Relaxed structures from a DFT study of these cases:
- a Si dangling bond (backed by three O) with added O near the interface of SiO2 on the polar faces of 4H-SiC
- a Si dangling bond (backed by three O) near the interface of SiO2 on the polar faces of 4H-SiC

They can include metastable forms and reference structures, such as a clean host or a free molecule. Learned potentials proposed many of the starting structures, and made any amorphous part.

A periodic cell (C91H7O64Si120, charge -1), relaxed in r2SCAN:
282
Lattice="11.0972 0 0 -0.4268 11.089 0 -0.8096 0.6209 25.9901" pbc="T T T"
C 4.078 4.608 0.482
C 4.955 1.601 0.605
C 3.185 7.61 0.625
C 7.971 1.026 0.725
C 1.894 2.361 0.748
C 0.984 5.283 0.719
C 6.166 6.843 0.694
C 8.276 9.018 0.678
C 2.328 10.541 0.747
C 10.861 0.091 0.761
C 10.018 3.035 0.776
C 7.043 3.872 0.774
C 9.193 6.051 0.808
C 0.19 8.272 0.797
C 5.318 9.795 0.767
Si 3.644 2.869 1.2
Si 2.769 5.832 1.151
Si 6.603 2.154 1.332
Si 5.747 5.11 1.282
Si 7.861 7.31 1.334
Si 4.89 8.067 1.323
Si 1.905 8.801 1.332
Si 7.042 10.305 1.258
Si 4.047 11.024 1.34
Si 1.469 0.641 1.369
Si 0.614 3.559 1.37
Si 8.746 4.301 1.383
Si -0.215 6.567 1.426
Si 9.985 9.481 1.363
Si 9.643 1.347 1.483
C 3.629 2.877 3.144
C 2.759 5.824 3.115
C 6.599 2.134 3.226
C 5.734 5.094 3.188
C 7.882 7.304 3.224
C 4.885 8.056 3.211
C 1.911 8.788 3.225
C 7.039 10.296 3.184
C 4.042 11.018 3.228
C 1.475 0.65 3.253
C 9.606 1.371 3.322
C 0.624 3.591 3.253
C 8.741 4.34 3.258
C -0.215 6.554 3.282
C 10.003 9.503 3.25
Si 3.192 1.16 3.845
Si 5.314 3.369 3.832
Si 2.349 4.106 3.807
Si 7.443 5.58 3.846
Si 4.455 6.324 3.816
Si 1.504 7.054 3.842
Si 6.598 8.556 3.83
Si 6.175 0.413 3.853
Si 0.215 1.878 3.913
Si 8.302 2.616 3.882
Si 10.451 4.827 3.885
Si 9.586 7.787 3.881
Si 3.612 9.291 3.856
Si 0.622 10.009 3.872
Si 8.73 10.734 3.891
C 5.315 3.365 5.738
C 2.346 4.108 5.726
C 7.444 5.582 5.742
C 4.457 6.329 5.724
C 1.496 7.058 5.742
C 6.593 8.552 5.733
C 6.172 0.403 5.75
C 3.187 1.157 5.753
C 0.201 1.881 5.79
C 8.297 2.617 5.766
C 10.444 4.834 5.766
C 9.586 7.792 5.766
C 3.61 9.29 5.755
C 0.622 10.014 5.77
C 8.725 10.74 5.775
Si 1.483 0.653 6.401
Si 9.578 1.381 6.387
Si 6.586 2.123 6.379
Si 3.615 2.877 6.384
Si 0.641 3.613 6.378
Si 8.727 4.347 6.372
Si 5.731 5.096 6.36
Si 2.764 5.828 6.378
Si -0.215 6.564 6.37
Si 7.866 7.314 6.364
Si 4.886 8.054 6.37
Si 1.909 8.784 6.388
Si 10.01 9.517 6.399
Si 7.016 10.264 6.397
Si 4.039 11.012 6.39
C 5.726 5.098 8.246
C -0.216 6.571 8.246
C 7.86 7.323 8.241
C 1.478 0.658 8.292
C 9.572 1.38 8.261
C 6.579 2.114 8.264
C 3.614 2.873 8.286
C 0.642 3.617 8.257
C 8.726 4.346 8.251
C 2.757 5.83 8.277
C 4.885 8.054 8.268
C 1.905 8.787 8.28
C 10.006 9.524 8.285
C 7.011 10.27 8.292
C 4.035 11.011 8.29
Si 9.158 6.103 8.834
Si 7.869 0.907 8.93
Si 1.908 2.391 8.927
Si 10.035 3.096 8.855
Si 6.988 3.843 8.852
Si 4.031 4.597 8.922
Si 1.05 5.337 8.913
Si 6.162 6.82 8.895
Si 3.186 7.555 8.919
Si 0.194 8.291 8.905
Si 8.289 9.038 8.917
Si 5.306 9.775 8.935
Si 2.333 10.514 8.924
Si -0.667 11.256 8.914
Si 4.882 1.641 8.952
C 10.041 3.086 10.715
C 6.975 3.829 10.706
C 9.152 6.109 10.683
C 7.868 0.912 10.846
C 1.902 2.403 10.83
C 4.031 4.601 10.828
C 1.044 5.336 10.821
C 6.16 6.819 10.789
C 3.187 7.559 10.822
C 0.185 8.288 10.794
C 8.281 9.042 10.817
C 5.303 9.776 10.842
C 2.33 10.519 10.814
C -0.675 11.266 10.803
C 4.876 1.642 10.887
Si 8.722 4.343 11.12
Si 1.468 0.668 11.414
Si 5.764 5.082 11.403
Si -0.267 6.554 11.408
Si 7.872 7.291 11.406
Si 1.892 8.792 11.424
Si 10.003 9.535 11.41
Si 9.578 1.417 11.467
Si 6.597 2.143 11.5
Si 3.594 2.895 11.515
Si 0.595 3.614 11.459
Si 2.757 5.837 11.464
Si 4.895 8.048 11.476
Si 7.002 10.279 11.487
Si 4.026 10.993 11.517
C 8.724 4.326 12.844
C 1.468 0.673 13.263
C 5.805 5.072 13.277
C -0.3 6.528 13.305
C 7.889 7.263 13.301
C 1.871 8.792 13.29
C 10.003 9.551 13.274
C 9.571 1.444 13.438
C 0.55 3.618 13.399
C 2.771 5.853 13.367
C 4.91 8.043 13.407
C 6.994 10.284 13.388
C 6.605 2.154 13.459
C 3.571 2.917 13.472
C 4.02 10.978 13.451
Si 7.624 5.43 13.818
Si 8.345 2.871 13.916
Si 10.186 4.786 13.863
Si 4.545 6.29 13.942
Si 1.408 7.072 13.902
Si 9.582 7.81 13.872
Si 0.609 10.039 13.884
Si 3.149 1.143 13.979
Si 0.212 1.869 13.988
Si 5.336 3.414 13.992
Si 2.226 4.189 14.046
Si 6.646 8.518 13.989
Si 3.55 9.207 14.042
Si 8.718 10.77 13.956
Si 6.142 0.416 14.146
C 8.719 4.405 15.169
H 1.225 7.166 15.34
O 9.513 7.945 15.502
O 0.655 10.21 15.52
O 2.932 1.033 15.601
O 0.404 1.662 15.64
O 5.506 3.647 15.608
O 1.926 4.474 15.647
O 4.79 6.153 15.563
O 6.965 8.557 15.615
O 3.344 8.923 15.64
O 8.73 10.514 15.582
O 5.991 0.395 15.792
Si 1.5 0.546 16.216
Si 8.455 9.007 16.157
H 8.705 4.45 16.255
Si 5.142 4.905 16.562
O 2.37 6.76 17.026
H 10.368 1.78 17.094
Si 2.329 5.155 17.078
Si 3.1 8.219 17.098
Si 6 0.891 17.386
O 7.399 1.734 17.444
O 3.801 4.595 17.393
O 4.828 1.982 17.702
O 6.217 5.245 17.714
O 4.57 8.032 17.714
O 8.688 8.99 17.721
O 1.161 11.503 17.796
O 9.992 1.55 17.952
O 2.089 9.095 17.994
O 1.408 4.646 18.301
Si 8.596 2.171 18.431
O 8.732 3.805 18.528
O 5.38 10.827 18.521
O 8.966 6.519 18.718
Si 1.623 10.369 18.893
Si 8.401 8.028 18.986
Si 4.446 2.434 19.224
Si 5.206 7.965 19.207
O 6.821 8.036 19.181
O 2.843 2.632 19.283
Si 5.828 5.195 19.335
Si 8.69 5.112 19.491
Si 1.803 3.782 19.631
O 5.115 3.825 19.684
O 4.901 6.448 19.742
O 0.288 10.07 19.773
O 2.832 10.829 19.818
O 8.235 1.533 19.869
O 4.556 9.071 20.113
Si 4.504 10.768 20.093
O 0.45 3.102 20.186
O 7.222 5.236 20.15
O 9.164 8.683 20.24
O 5.025 1.372 20.251
O 9.758 4.954 20.691
O 2.395 4.733 20.833
Si -0.889 9.767 20.828
Si 8.791 1.25 21.346
Si -0.518 3.714 21.328
O 9.382 11.072 21.322
O 5.075 10.685 21.724
O 9.607 2.561 21.825
O 1.092 6.779 21.775
O -0.228 9.073 22.143
Si 1.684 5.318 22.159
O 7.559 1.105 22.38
O 0.429 4.321 22.515
Si 0.204 7.676 22.781
Si 5.737 11.523 22.899
O 9.983 6.807 23.211
O 2.594 5.508 23.488
O 5.136 1.423 23.686
O 8.843 4.454 24.096
O 1.14 7.918 24.092
O 4.189 3.665 24.206
O 6.163 10.627 24.201
O 9.789 2.024 24.348
O 5.124 5.968 24.312
O 3.95 8.158 24.268
O 6.699 8.221 24.286
O 2.421 10.114 24.33
O 8.722 10.362 24.336
O 0.01 11.213 24.335
O 2.605 1.593 24.368
Si 9.61 5.867 24.462
Si 3.728 5.14 24.58
Si 4.109 2.145 24.674
Si 5.338 7.496 24.811
Si 2.462 8.556 24.764
Si 7.304 9.677 24.797
Si 1.513 11.31 24.889
Si 9.644 11.608 24.885
Si 8.796 3.111 25.033
O 7.428 2.14 25.313
O -0.077 5.638 25.281
O 8.571 6.748 25.354
H 0.995 2.988 25.643
H 6.266 4.482 25.67
H -0.639 8.844 25.692
H 4.491 10.432 25.662

A periodic cell (C91H7O64Si120, net moment 1 μB), relaxed in r2SCAN:
282
Lattice="11.0972 0 0 -0.4268 11.089 0 -0.8096 0.6209 25.9901" pbc="T T T"
C 4.061 4.633 0.499
C 4.932 1.632 0.641
C 3.17 7.622 0.62
C 7.961 1.038 0.729
C 0.972 5.299 0.721
C 6.158 6.861 0.693
C 8.276 9.025 0.694
C 10.851 0.109 0.756
C 1.886 2.379 0.753
C 10.014 3.049 0.778
C 7.033 3.887 0.771
C 9.184 6.064 0.808
C 0.183 8.286 0.796
C 5.304 9.813 0.776
C 2.318 10.557 0.751
Si 3.626 2.896 1.228
Si 2.754 5.851 1.164
Si 6.596 2.172 1.341
Si 5.738 5.127 1.287
Si 7.854 7.319 1.345
Si 4.878 8.082 1.325
Si 1.896 8.815 1.335
Si 7.033 10.319 1.263
Si 1.46 0.658 1.372
Si 0.606 3.576 1.376
Si 8.738 4.315 1.383
Si -0.225 6.583 1.428
Si 9.983 9.497 1.37
Si 4.034 11.04 1.355
Si 9.633 1.362 1.488
C 2.751 5.841 3.12
C 6.595 2.148 3.229
C 3.62 2.896 3.157
C 5.729 5.109 3.189
C 7.876 7.317 3.228
C 4.878 8.069 3.211
C 1.905 8.803 3.225
C 7.034 10.309 3.185
C 4.035 11.033 3.235
C 1.469 0.666 3.253
C 9.602 1.385 3.324
C 0.619 3.606 3.256
C 8.736 4.354 3.257
C -0.221 6.569 3.283
C 10 9.518 3.252
Si 5.31 3.384 3.837
Si 2.341 4.123 3.816
Si 7.438 5.592 3.849
Si 4.449 6.338 3.818
Si 1.497 7.069 3.846
Si 6.592 8.568 3.831
Si 6.171 0.426 3.855
Si 3.185 1.176 3.851
Si 0.211 1.893 3.915
Si 8.299 2.63 3.884
Si 10.445 4.841 3.886
Si 9.582 7.802 3.883
Si 3.607 9.304 3.859
Si 0.619 10.024 3.874
Si 8.726 10.748 3.892
C 6.17 0.415 5.75
C 5.313 3.379 5.739
C 2.343 4.123 5.73
C 7.442 5.594 5.742
C 4.454 6.341 5.724
C 1.494 7.071 5.743
C 6.59 8.563 5.732
C 3.184 1.171 5.755
C 0.201 1.895 5.79
C 8.297 2.63 5.766
C 10.443 4.847 5.766
C 9.585 7.805 5.766
C 3.608 9.302 5.755
C 0.622 10.027 5.77
C 8.724 10.753 5.775
Si 1.482 0.667 6.401
Si 9.579 1.393 6.384
Si 6.586 2.136 6.375
Si 3.613 2.891 6.384
Si 0.64 3.627 6.379
Si 8.728 4.359 6.371
Si 5.73 5.109 6.359
Si 2.763 5.842 6.38
Si -0.216 6.577 6.37
Si 7.865 7.325 6.361
Si 4.885 8.065 6.369
Si 1.908 8.796 6.387
Si 10.011 9.53 6.397
Si 7.015 10.276 6.393
Si 4.037 11.024 6.388
C 8.731 4.358 8.249
C 5.727 5.112 8.244
C -0.212 6.582 8.247
C 7.863 7.332 8.238
C 1.48 0.67 8.291
C 9.578 1.391 8.258
C 6.582 2.127 8.26
C 3.614 2.886 8.285
C 0.645 3.628 8.259
C 2.76 5.842 8.28
C 4.887 8.064 8.265
C 1.907 8.797 8.279
C 10.011 9.536 8.282
C 7.015 10.28 8.286
C 4.035 11.021 8.286
Si 6.993 3.858 8.84
Si 9.162 6.115 8.83
Si 7.875 0.918 8.917
Si 4.883 1.652 8.94
Si 1.91 2.401 8.926
Si 10.039 3.107 8.853
Si 4.034 4.609 8.92
Si 1.053 5.347 8.913
Si 6.164 6.832 8.891
Si 3.189 7.566 8.918
Si 0.198 8.301 8.904
Si 8.297 9.046 8.906
Si 5.309 9.784 8.924
Si 2.332 10.523 8.917
Si -0.664 11.267 8.91
C 10.05 3.096 10.715
C 6.984 3.849 10.693
C 9.161 6.121 10.681
C 7.878 0.923 10.829
C 1.908 2.41 10.834
C 4.037 4.61 10.829
C 1.051 5.344 10.825
C 6.166 6.831 10.79
C 3.192 7.568 10.826
C 0.193 8.296 10.795
C 8.295 9.046 10.803
C 5.309 9.784 10.83
C 2.327 10.525 10.807
C -0.668 11.275 10.803
C 4.88 1.651 10.871
Si 8.732 4.356 11.111
Si 1.472 0.676 11.416
Si 5.771 5.094 11.397
Si -0.258 6.563 11.406
Si 7.881 7.3 11.398
Si 1.896 8.8 11.425
Si 10.013 9.544 11.405
Si 7.019 10.28 11.448
Si 9.587 1.427 11.458
Si 6.606 2.164 11.456
Si 3.601 2.902 11.507
Si 0.603 3.622 11.462
Si 2.764 5.845 11.463
Si 4.901 8.06 11.471
Si 4.022 10.999 11.486
C 8.738 4.34 12.836
C 1.477 0.678 13.275
C 5.815 5.081 13.279
C -0.286 6.535 13.31
C 7.899 7.273 13.297
C 1.876 8.797 13.3
C 10.015 9.56 13.276
C 7.019 10.281 13.339
C 9.584 1.454 13.439
C 6.62 2.176 13.39
C 0.563 3.626 13.415
C 2.782 5.86 13.371
C 4.917 8.054 13.418
C 4.019 10.981 13.41
C 3.582 2.922 13.474
Si 7.635 5.439 13.811
Si 8.355 2.88 13.893
Si 10.195 4.794 13.864
Si 4.553 6.297 13.937
Si 1.419 7.075 13.909
Si 9.595 7.817 13.863
Si 0.617 10.046 13.896
Si 8.728 10.78 13.941
Si 6.168 0.43 13.977
Si 3.163 1.147 13.973
Si 0.226 1.875 14.002
Si 5.351 3.412 13.971
Si 6.66 8.528 13.976
Si 3.553 9.216 14.042
Si 2.241 4.197 14.053
C 8.719 4.408 15.161
H 1.258 7.154 15.356
O 9.535 7.953 15.495
O 0.669 10.212 15.543
O 6.052 0.446 15.596
O 2.96 1.026 15.607
O 5.532 3.619 15.603
O 4.793 6.155 15.569
O 6.985 8.571 15.611
O 8.733 10.527 15.575
O 0.431 1.661 15.665
O 1.966 4.487 15.666
O 3.314 8.941 15.657
Si 8.483 9.017 16.144
Si 1.532 0.544 16.232
H 8.7 4.448 16.247
Si 5.174 4.897 16.531
H 10.406 1.752 17.096
Si 2.392 5.125 17.106
O 2.458 6.739 17.102
Si 3.078 8.242 17.119
Si 6.225 0.768 17.156
O 7.457 1.8 17.315
O 3.862 4.518 17.389
O 6.254 5.264 17.679
O 8.747 8.973 17.714
O 4.899 1.5 17.758
O 4.55 8.204 17.769
O 1.225 11.498 17.833
O 6.081 10.428 17.884
O 10.022 1.534 17.958
O 2.084 9.095 18.074
O 1.488 4.583 18.335
Si 8.614 2.161 18.385
O 8.731 3.785 18.517
Si 5.574 9.08 18.64
O 8.948 6.494 18.701
Si 8.383 7.998 18.946
Si 1.472 10.317 18.945
O 6.768 8.063 19.045
Si 4.524 2.223 19.162
O 2.956 2.581 19.277
Si 5.885 5.038 19.272
O 5.404 3.526 19.49
Si 8.711 5.087 19.482
O 0.054 10.013 19.646
Si 1.861 3.699 19.656
O 8.155 1.466 19.776
O 4.69 6.033 19.817
O 4.85 9.562 19.985
O 7.233 5.233 20.133
O 0.502 3.001 20.198
O 2.496 10.663 20.175
O 4.951 1.167 20.298
O 9.03 8.6 20.285
O 9.797 4.884 20.651
Si 4.048 10.764 20.678
Si 10.085 9.7 20.82
O 2.426 4.633 20.884
Si 8.662 1.176 21.279
Si -0.528 3.613 21.304
O 9.254 11.001 21.309
O 9.503 2.491 21.735
O 1.05 6.702 21.748
O -0.235 9.031 22.074
O 7.341 0.932 22.205
Si 1.652 5.253 22.174
O 4.511 10.67 22.229
O 0.405 4.227 22.501
Si 0.195 7.641 22.752
Si 5.618 11.523 23.068
O 9.965 6.799 23.198
O 2.53 5.517 23.508
O 5.221 1.572 23.834
O 1.142 7.919 24.042
O 8.835 4.461 24.095
O 4.103 3.7 24.218
O 9.77 2.033 24.314
O 5.083 5.987 24.309
O 3.938 8.18 24.264
O 6.68 8.245 24.274
O 2.39 10.115 24.329
O 8.708 10.376 24.326
O 6.16 10.651 24.303
O 0 11.235 24.327
O 2.62 1.582 24.362
Si 9.592 5.879 24.467
Si 3.679 5.178 24.603
Si 4.072 2.205 24.748
Si 5.323 7.511 24.814
Si 2.443 8.559 24.761
Si 7.317 9.669 24.831
Si 1.5 11.317 24.899
Si 9.634 11.625 24.882
Si 8.8 3.122 25.041
O 7.448 2.139 25.32
O -0.092 5.664 25.281
O 8.55 6.765 25.349
H 0.995 3.012 25.647
H 6.255 4.496 25.666
H -0.646 8.86 25.69
H 4.461 10.445 25.673

A periodic cell (C91H7O64Si120, charge +1), relaxed in r2SCAN:
282
Lattice="11.0972 0 0 -0.4268 11.089 0 -0.8096 0.6209 25.9901" pbc="T T T"
C 4.059 4.633 0.498
C 4.929 1.633 0.638
C 3.171 7.625 0.614
C 7.962 1.041 0.718
C 1.885 2.382 0.748
C 0.966 5.296 0.706
C 6.159 6.861 0.688
C 8.277 9.027 0.689
C 2.317 10.561 0.746
C 10.851 0.11 0.75
C 10.011 3.048 0.773
C 7.03 3.887 0.765
C 9.186 6.061 0.793
C 0.185 8.288 0.79
C 5.302 9.815 0.771
Si 3.624 2.9 1.222
Si 2.755 5.857 1.157
Si 6.589 2.174 1.335
Si 5.734 5.131 1.28
Si 7.849 7.328 1.339
Si 4.876 8.085 1.318
Si 1.898 8.821 1.329
Si 7.03 10.322 1.254
Si 4.03 11.044 1.348
Si 1.457 0.661 1.365
Si 0.599 3.576 1.372
Si 8.734 4.313 1.376
Si -0.226 6.593 1.426
Si 9.98 9.502 1.363
Si 9.632 1.363 1.482
C 2.749 5.841 3.116
C 1.469 0.667 3.25
C 6.596 2.147 3.224
C 3.62 2.896 3.155
C 5.729 5.109 3.185
C 7.878 7.316 3.223
C 4.879 8.069 3.206
C 1.906 8.804 3.221
C 10.002 9.519 3.248
C 7.035 10.309 3.179
C 4.035 11.033 3.231
C 9.602 1.386 3.32
C 0.619 3.607 3.252
C 8.736 4.354 3.251
C -0.221 6.569 3.277
Si 3.184 1.178 3.848
Si 5.308 3.386 3.833
Si 2.34 4.125 3.812
Si 7.436 5.593 3.845
Si 4.448 6.34 3.814
Si 1.499 7.074 3.843
Si 6.59 8.571 3.826
Si 6.169 0.427 3.852
Si 0.21 1.894 3.912
Si 8.297 2.631 3.88
Si 10.444 4.842 3.882
Si 9.581 7.806 3.881
Si 3.606 9.306 3.856
Si 0.619 10.027 3.871
Si 8.725 10.75 3.889
C 6.172 0.414 5.747
C 5.314 3.377 5.736
C 2.344 4.123 5.727
C 7.443 5.593 5.738
C 4.455 6.34 5.72
C 1.495 7.071 5.74
C 6.592 8.562 5.727
C 3.186 1.169 5.753
C 0.202 1.895 5.788
C 8.298 2.629 5.763
C 10.444 4.847 5.762
C 9.587 7.805 5.763
C 3.609 9.301 5.752
C 0.624 10.027 5.768
C 8.726 10.752 5.772
Si 1.484 0.665 6.4
Si 9.581 1.393 6.383
Si 6.588 2.133 6.374
Si 3.615 2.888 6.383
Si 0.641 3.625 6.378
Si 8.73 4.358 6.368
Si 5.732 5.107 6.357
Si 2.765 5.84 6.378
Si -0.213 6.575 6.369
Si 7.867 7.324 6.359
Si 4.887 8.063 6.367
Si 1.91 8.795 6.386
Si 10.014 9.529 6.396
Si 7.018 10.274 6.392
Si 4.04 11.022 6.387
C 8.732 4.357 8.246
C 5.727 5.111 8.241
C -0.211 6.581 8.245
C 7.864 7.332 8.235
C 1.481 0.67 8.29
C 9.578 1.391 8.257
C 6.582 2.125 8.258
C 3.615 2.885 8.283
C 0.646 3.628 8.258
C 2.761 5.841 8.277
C 4.888 8.063 8.262
C 1.909 8.796 8.277
C 10.013 9.535 8.28
C 7.016 10.278 8.284
C 4.037 11.02 8.284
Si 6.995 3.855 8.841
Si 9.166 6.113 8.831
Si 7.877 0.915 8.92
Si 4.885 1.649 8.945
Si 1.914 2.399 8.93
Si 10.041 3.105 8.856
Si 4.036 4.606 8.922
Si 1.057 5.345 8.917
Si 6.167 6.829 8.892
Si 3.192 7.564 8.921
Si 0.201 8.299 8.906
Si 8.3 9.044 8.908
Si 5.312 9.781 8.926
Si 2.335 10.521 8.92
Si -0.66 11.264 8.913
C 10.053 3.093 10.718
C 6.984 3.847 10.69
C 9.163 6.121 10.678
C 7.88 0.921 10.828
C 1.909 2.411 10.834
C 4.038 4.61 10.827
C 1.053 5.343 10.824
C 6.167 6.831 10.787
C 3.194 7.568 10.825
C 0.194 8.295 10.793
C 8.296 9.045 10.801
C 5.31 9.784 10.829
C 2.329 10.524 10.805
C -0.667 11.275 10.802
C 4.88 1.651 10.871
Si 8.726 4.36 11.114
Si 1.472 0.678 11.423
Si 5.769 5.096 11.402
Si -0.259 6.563 11.414
Si 7.879 7.302 11.404
Si 1.894 8.801 11.432
Si 10.012 9.545 11.411
Si 9.585 1.427 11.471
Si 6.605 2.164 11.465
Si 3.6 2.906 11.52
Si 0.603 3.624 11.473
Si 2.763 5.847 11.473
Si 4.901 8.062 11.481
Si 7.018 10.281 11.457
Si 4.021 11 11.494
C 8.747 4.331 12.837
C 1.48 0.677 13.273
C 5.822 5.077 13.273
C -0.282 6.532 13.311
C 7.904 7.266 13.295
C 1.878 8.795 13.299
C 10.019 9.556 13.274
C 7.022 10.277 13.341
C 9.588 1.449 13.441
C 6.624 2.171 13.389
C 0.566 3.623 13.414
C 2.786 5.859 13.373
C 4.923 8.051 13.417
C 4.021 10.977 13.409
C 3.586 2.923 13.48
Si 7.637 5.436 13.82
Si 8.355 2.878 13.905
Si 10.196 4.793 13.875
Si 4.558 6.295 13.95
Si 1.421 7.076 13.922
Si 9.597 7.816 13.87
Si 0.618 10.047 13.904
Si 6.167 0.427 13.991
Si 3.165 1.148 13.983
Si 0.229 1.874 14.014
Si 5.357 3.413 13.985
Si 6.663 8.527 13.989
Si 8.729 10.776 13.953
Si 2.237 4.202 14.075
Si 3.553 9.214 14.054
C 8.718 4.409 15.164
H 1.255 7.157 15.367
O 9.541 7.95 15.495
O 0.666 10.217 15.544
O 6.045 0.436 15.6
O 2.959 1.022 15.608
O 5.569 3.624 15.599
O 4.81 6.147 15.565
O 6.997 8.566 15.612
O 8.74 10.52 15.579
O 0.438 1.663 15.665
O 1.929 4.505 15.669
O 3.303 8.934 15.653
Si 1.533 0.544 16.247
Si 8.493 9.011 16.163
H 8.693 4.451 16.25
Si 5.194 4.894 16.55
H 10.404 1.775 17.129
Si 2.401 5.122 17.12
O 2.478 6.736 17.089
Si 3.091 8.239 17.135
Si 6.226 0.751 17.171
O 7.455 1.791 17.3
O 3.855 4.468 17.333
O 6.254 5.279 17.686
O 4.572 8.227 17.743
O 8.777 8.961 17.722
O 4.892 1.456 17.775
O 1.226 11.499 17.839
O 6.113 10.413 17.878
O 10.007 1.528 17.974
O 2.088 9.096 18.072
Si 8.594 2.164 18.389
O 1.505 4.59 18.352
O 8.713 3.782 18.511
Si 5.589 9.072 18.649
O 8.944 6.479 18.695
Si 8.396 7.982 18.955
Si 1.479 10.315 18.953
O 6.792 8.081 19.054
Si 4.549 2.233 19.169
O 2.976 2.59 19.286
Si 5.814 5.091 19.303
O 5.471 3.504 19.432
Si 8.665 5.08 19.487
O 0.057 10.016 19.646
Si 1.879 3.7 19.672
O 8.134 1.46 19.775
O 4.631 6.039 19.754
O 4.853 9.576 19.977
O 7.203 5.243 20.142
O 0.508 3.005 20.201
O 2.497 10.664 20.182
O 4.951 1.178 20.323
O 9.059 8.574 20.292
O 9.768 4.872 20.648
Si 4.051 10.77 20.675
Si 10.087 9.699 20.815
O 2.419 4.61 20.922
Si 8.657 1.171 21.27
Si -0.538 3.613 21.292
O 9.241 10.99 21.304
O 9.507 2.477 21.735
O 1.051 6.705 21.755
O -0.225 9.05 22.082
O 7.347 0.927 22.217
Si 1.634 5.248 22.181
O 4.508 10.66 22.232
O 0.371 4.24 22.509
Si 0.195 7.653 22.743
Si 5.616 11.516 23.057
O 9.96 6.817 23.196
O 2.499 5.512 23.534
O 5.223 1.561 23.843
O 1.133 7.926 24.049
O 8.821 4.468 24.098
O 4.112 3.703 24.222
O 9.767 2.035 24.314
O 5.079 5.986 24.312
O 3.94 8.186 24.263
O 6.69 8.236 24.277
O 2.397 10.122 24.331
O 8.711 10.373 24.327
O 6.155 10.646 24.305
O 0 11.234 24.325
O 2.613 1.593 24.363
Si 9.588 5.883 24.444
Si 3.672 5.178 24.59
Si 4.072 2.205 24.735
Si 2.442 8.562 24.745
Si 5.322 7.511 24.8
Si 7.316 9.669 24.818
Si 1.5 11.321 24.886
Si 9.633 11.625 24.868
Si 8.796 3.124 25.029
O 7.444 2.138 25.32
O -0.102 5.676 25.282
O 8.561 6.771 25.353
H 0.994 3.016 25.642
H 6.25 4.495 25.66
H -0.643 8.86 25.684
H 4.462 10.447 25.668
